Relaxed structures: Pbcm PbO(100) on P-3m1 SrMg2Sb2(0001)

3 cells of PbO(100) on 4 of SrMg2Sb2(0001), with [001] along [11-20]; the film is strained by −0.2% and −1.1% in the plane and +0.9% along its normal. The learned potential PET-MAD placed the film on the substrate, for up to three pairs of terminations. DFT then relaxed up to 6 Å on each side of the interface, with the rest of the substrate held and the rest of the film rigid, and the same atoms of each slab alone.

The interface (24 Mg, 48 O, 48 Pb, 24 Sb and 12 Sr atoms), relaxed in r2SCAN+rVV10:
156
Lattice="4.7136 0 0 0 16.3283 0 0 0 60.48" pbc="T T F"
Mg 2.353 1.365 7.931
Mg 4.71 5.447 7.931
Mg 2.353 9.529 7.931
Mg 4.71 13.611 7.931
Sb 4.712 2.724 8.486
Sb 2.355 6.806 8.486
Sb 4.712 10.888 8.486
Sb 2.355 14.97 8.486
Sr 0.002 0.002 10.592
Sr 2.359 4.084 10.592
Sr 0.002 8.166 10.592
Sr 2.359 12.249 10.592
Sb 2.357 1.361 12.583
Sb 0 5.443 12.583
Sb 2.357 9.525 12.583
Sb 0 13.607 12.583
Mg 0 2.721 13.48
Mg 2.357 6.803 13.48
Mg 0 10.886 13.48
Mg 2.357 14.968 13.48
Mg 2.357 1.361 15.483
Mg 0 5.443 15.483
Mg 2.357 9.525 15.483
Mg 0 13.607 15.483
Sb 0 2.721 16.38
Sb 2.357 6.803 16.38
Sb 0 10.886 16.38
Sb 2.357 14.968 16.38
Sr 0 0 18.394
Sr 2.357 4.082 18.394
Sr 0 8.164 18.394
Sr 2.357 12.246 18.394
Sb 2.357 1.361 20.407
Sb 0 5.443 20.407
Sb 2.357 9.525 20.407
Sb 0 13.607 20.407
Mg 0 2.721 21.304
Mg 2.357 6.803 21.304
Mg 0 10.886 21.304
Mg 2.357 14.968 21.304
Mg 2.357 1.361 23.308
Mg 0 5.443 23.308
Mg 2.357 9.525 23.308
Mg 0 13.607 23.308
Sb 0 2.721 24.204
Sb 2.357 6.803 24.204
Sb 0 10.886 24.204
Sb 2.357 14.968 24.204
Sr 2.356 4.101 26.159
Sr 4.712 8.174 26.204
Sr 2.355 12.236 26.22
Sr 4.712 16.3 26.161
Sb 2.355 1.351 28.201
Sb 4.713 5.438 28.243
Sb 2.354 9.521 28.291
Sb 4.708 13.611 28.363
Mg 4.712 2.708 28.795
Mg 2.356 6.791 28.928
Mg 2.351 15 28.922
Mg 4.711 10.87 28.964
Pb 4.686 15.57 31.839
Pb 2.324 12.891 31.865
Pb 2.327 2.094 32.014
Pb 2.321 7.486 31.999
Pb 4.676 10.093 31.961
Pb 4.681 4.744 32.077
O 2.334 15.107 32.342
O 4.698 7.939 32.528
O 2.344 9.653 32.533
O 4.694 13.382 32.472
O 4.685 2.528 32.56
O 2.329 4.284 32.638
O 4.69 16.075 34.039
O 2.336 7.004 34.148
O 4.696 10.655 34.08
O 2.338 12.397 34.059
O 2.332 1.462 34.172
O 4.69 5.281 34.272
Pb 4.681 12.87 34.619
Pb 2.326 15.593 34.567
Pb 4.682 1.897 34.704
Pb 4.68 7.459 34.737
Pb 2.324 10.25 34.687
Pb 2.324 4.811 34.783
Pb 2.319 2.072 37.898
Pb 4.676 4.678 37.894
Pb 2.319 7.514 37.898
Pb 4.676 10.121 37.894
Pb 2.319 12.957 37.898
Pb 4.676 15.564 37.894
O 4.675 2.506 38.474
O 2.32 4.243 38.48
O 4.675 7.949 38.474
O 2.32 9.685 38.48
O 4.675 13.392 38.474
O 2.32 15.128 38.48
O 2.318 1.521 40.064
O 4.677 5.229 40.064
O 2.318 6.963 40.064
O 4.677 10.671 40.064
O 2.318 12.406 40.064
O 4.677 16.114 40.064
Pb 4.675 1.959 40.642
Pb 2.319 4.792 40.648
Pb 4.675 7.402 40.642
Pb 2.319 10.234 40.648
Pb 4.675 12.845 40.642
Pb 2.319 15.677 40.648
Pb 2.319 2.072 43.865
Pb 4.676 4.678 43.861
Pb 2.319 7.514 43.865
Pb 4.676 10.121 43.861
Pb 2.319 12.957 43.865
Pb 4.676 15.564 43.861
O 4.675 2.506 44.441
O 2.32 4.243 44.446
O 4.675 7.949 44.441
O 2.32 9.685 44.446
O 4.675 13.392 44.441
O 2.32 15.128 44.446
O 2.318 1.521 46.031
O 4.677 5.229 46.031
O 2.318 6.963 46.031
O 4.677 10.671 46.031
O 2.318 12.406 46.031
O 4.677 16.114 46.031
Pb 4.675 1.959 46.609
Pb 2.319 4.792 46.615
Pb 4.675 7.402 46.609
Pb 2.319 10.234 46.615
Pb 4.675 12.845 46.609
Pb 2.319 15.677 46.615
Pb 2.33 2.047 49.839
Pb 4.684 4.668 49.836
Pb 2.33 7.489 49.839
Pb 4.684 10.111 49.836
Pb 2.33 12.932 49.839
Pb 4.684 15.554 49.836
O 4.684 2.487 50.405
O 2.325 4.228 50.406
O 4.684 7.93 50.405
O 2.325 9.671 50.406
O 4.684 13.373 50.405
O 2.325 15.114 50.406
O 2.327 1.512 52
O 4.686 5.203 52.001
O 2.327 6.954 52
O 4.686 10.646 52.001
O 2.327 12.397 52
O 4.686 16.088 52.001
Pb 4.683 1.946 52.568
Pb 2.326 4.766 52.568
Pb 4.683 7.388 52.568
Pb 2.326 10.209 52.568
Pb 4.683 12.831 52.568
Pb 2.326 15.652 52.568

The strained slab of Pbcm PbO(100) alone (48 O and 48 Pb atoms), relaxed in r2SCAN+rVV10:
96
Lattice="4.7136 0 0 0 16.3283 0 0 0 34.56" pbc="T T F"
Pb 2.323 2.051 6.97
Pb 4.679 4.667 6.97
Pb 2.322 7.495 6.971
Pb 4.679 10.11 6.969
Pb 2.323 12.937 6.97
Pb 4.679 15.553 6.968
O 4.687 2.484 7.548
O 2.329 4.234 7.549
O 4.686 7.928 7.549
O 2.331 9.678 7.549
O 4.687 13.371 7.548
O 2.33 15.12 7.548
O 2.329 1.511 9.121
O 4.686 5.21 9.12
O 2.329 6.953 9.122
O 4.686 10.651 9.12
O 2.329 12.395 9.12
O 4.686 16.095 9.118
Pb 4.678 1.948 9.702
Pb 2.321 4.773 9.703
Pb 4.678 7.391 9.703
Pb 2.321 10.216 9.703
Pb 4.678 12.833 9.702
Pb 2.321 15.659 9.702
Pb 2.31 2.082 12.922
Pb 4.668 4.689 12.919
Pb 2.31 7.525 12.922
Pb 4.668 10.131 12.919
Pb 2.31 12.968 12.922
Pb 4.668 15.574 12.919
O 4.667 2.517 13.498
O 2.312 4.253 13.504
O 4.667 7.959 13.498
O 2.312 9.696 13.504
O 4.667 13.402 13.498
O 2.312 15.139 13.504
O 2.31 1.531 15.089
O 4.669 5.239 15.088
O 2.31 6.974 15.089
O 4.669 10.682 15.088
O 2.31 12.417 15.089
O 4.669 16.125 15.088
Pb 4.667 1.97 15.666
Pb 2.311 4.802 15.672
Pb 4.667 7.412 15.666
Pb 2.311 10.245 15.672
Pb 4.667 12.855 15.666
Pb 2.311 15.688 15.672
Pb 2.31 2.082 18.889
Pb 4.668 4.689 18.886
Pb 2.31 7.525 18.889
Pb 4.668 10.131 18.886
Pb 2.31 12.968 18.889
Pb 4.668 15.574 18.886
O 4.667 2.517 19.465
O 2.312 4.253 19.471
O 4.667 7.959 19.465
O 2.312 9.696 19.471
O 4.667 13.402 19.465
O 2.312 15.139 19.471
O 2.31 1.531 21.056
O 4.669 5.239 21.055
O 2.31 6.974 21.056
O 4.669 10.682 21.055
O 2.31 12.417 21.056
O 4.669 16.125 21.055
Pb 4.667 1.97 21.633
Pb 2.311 4.802 21.639
Pb 4.667 7.412 21.633
Pb 2.311 10.245 21.639
Pb 4.667 12.855 21.633
Pb 2.311 15.688 21.639
Pb 2.321 2.057 24.863
Pb 4.676 4.679 24.86
Pb 2.321 7.5 24.863
Pb 4.676 10.122 24.86
Pb 2.321 12.943 24.863
Pb 4.676 15.565 24.86
O 4.676 2.498 25.429
O 2.317 4.239 25.431
O 4.676 7.94 25.429
O 2.317 9.681 25.431
O 4.676 13.383 25.429
O 2.317 15.124 25.431
O 2.319 1.522 27.025
O 4.677 5.214 27.026
O 2.319 6.965 27.025
O 4.677 10.656 27.026
O 2.319 12.408 27.025
O 4.677 16.099 27.026
Pb 4.675 1.956 27.592
Pb 2.318 4.777 27.593
Pb 4.675 7.399 27.592
Pb 2.318 10.219 27.593
Pb 4.675 12.842 27.592
Pb 2.318 15.662 27.593
